Relaxed surfaces of PbCuPd5Mn3 (C2/m)

Miller indices refer to the conventional cell with roughly a = 9.4 Å, b = 5.7 Å, c = 12.8 Å, beta = 116.0°. A slab's termination, or an adsorbate's site, needn't be the most stable one. Unless it was free, the lattice is the bulk crystal's, which may come from another functional.

A (001) slab with S added as an adsorbate (Cu4Mn12Pb4Pd20S, net moment 0.2 μB), relaxed in RPBE with the first 32 atoms held:
41
Lattice="5.5754 0 0 -2.5688 4.9483 0 0 0 35.7382" pbc="T T F"
Pb 4.024 0.943 5.676
Pd 1.237 0.937 6.345
Cu -0.001 3.388 6.339
Pd 2.745 3.419 6.345
Pd -1.183 2.396 8.52
Mn 1.587 2.423 8.516
Mn -2.445 4.873 8.535
Pd 0.335 4.894 8.52
Pd 0.337 1.491 10.766
Mn 3.126 1.488 10.753
Mn -0.946 3.962 10.754
Pd 1.838 3.962 10.766
Pd 1.854 0.562 12.991
Mn 4.646 0.564 13.003
Pd 3.362 3.044 12.991
Mn 0.537 3.061 12.987
Cu -1.992 4.598 15.214
Pd -0.642 2.072 15.262
Pd 0.872 4.563 15.262
Pb 2.148 2.082 15.557
Pb -0.729 3.83 17.682
Pd 0.547 1.349 17.977
Cu 3.411 1.315 18.026
Pd 2.061 3.841 17.977
Pd 2.135 0.402 20.248
Mn 4.918 0.4 20.237
Pd 3.634 2.868 20.248
Mn 0.882 2.851 20.252
Pd -0.419 1.95 22.473
Mn 2.366 1.95 22.485
Mn -1.706 4.424 22.486
Pd 1.083 4.421 22.473
Pd 1.094 1.018 24.721
Mn 3.88 1.03 24.719
Mn -0.184 3.499 24.702
Pd 2.607 3.508 24.721
Pd 2.705 0.027 26.886
Cu 1.537 2.454 26.898
Pd 4.229 2.535 26.886
Pb 5.472 0.063 27.92
S 0.299 3.206 28.577

A (001) slab with S added as an adsorbate (Cu4Mn12Pb4Pd20S, net moment 0.1 μB), relaxed in RPBE with the first 32 atoms held:
41
Lattice="5.5754 0 0 -2.5688 4.9483 0 0 0 35.7382" pbc="T T F"
Pb 4.024 0.943 5.676
Pd 1.237 0.937 6.345
Cu -0.001 3.388 6.339
Pd 2.745 3.419 6.345
Pd -1.183 2.396 8.52
Mn 1.587 2.423 8.516
Mn -2.445 4.873 8.535
Pd 0.335 4.894 8.52
Pd 0.337 1.491 10.766
Mn 3.126 1.488 10.753
Mn -0.946 3.962 10.754
Pd 1.838 3.962 10.766
Pd 1.854 0.562 12.991
Mn 4.646 0.564 13.003
Pd 3.362 3.044 12.991
Mn 0.537 3.061 12.987
Cu -1.992 4.598 15.214
Pd -0.642 2.072 15.262
Pd 0.872 4.563 15.262
Pb 2.148 2.082 15.557
Pb -0.729 3.83 17.682
Pd 0.547 1.349 17.977
Cu 3.411 1.315 18.026
Pd 2.061 3.841 17.977
Pd 2.135 0.402 20.248
Mn 4.918 0.4 20.237
Pd 3.634 2.868 20.248
Mn 0.882 2.851 20.252
Pd -0.419 1.95 22.473
Mn 2.366 1.95 22.485
Mn -1.706 4.424 22.486
Pd 1.083 4.421 22.473
Pd 1.085 1.008 24.715
Mn 3.905 1.015 24.716
Mn -0.169 3.49 24.713
Pd 2.612 3.52 24.715
Pd 2.694 0.076 26.892
Pd 4.181 2.523 26.892
Cu 1.255 2.625 26.858
Pb 5.497 0.048 27.886
S 2.499 1.869 28.552
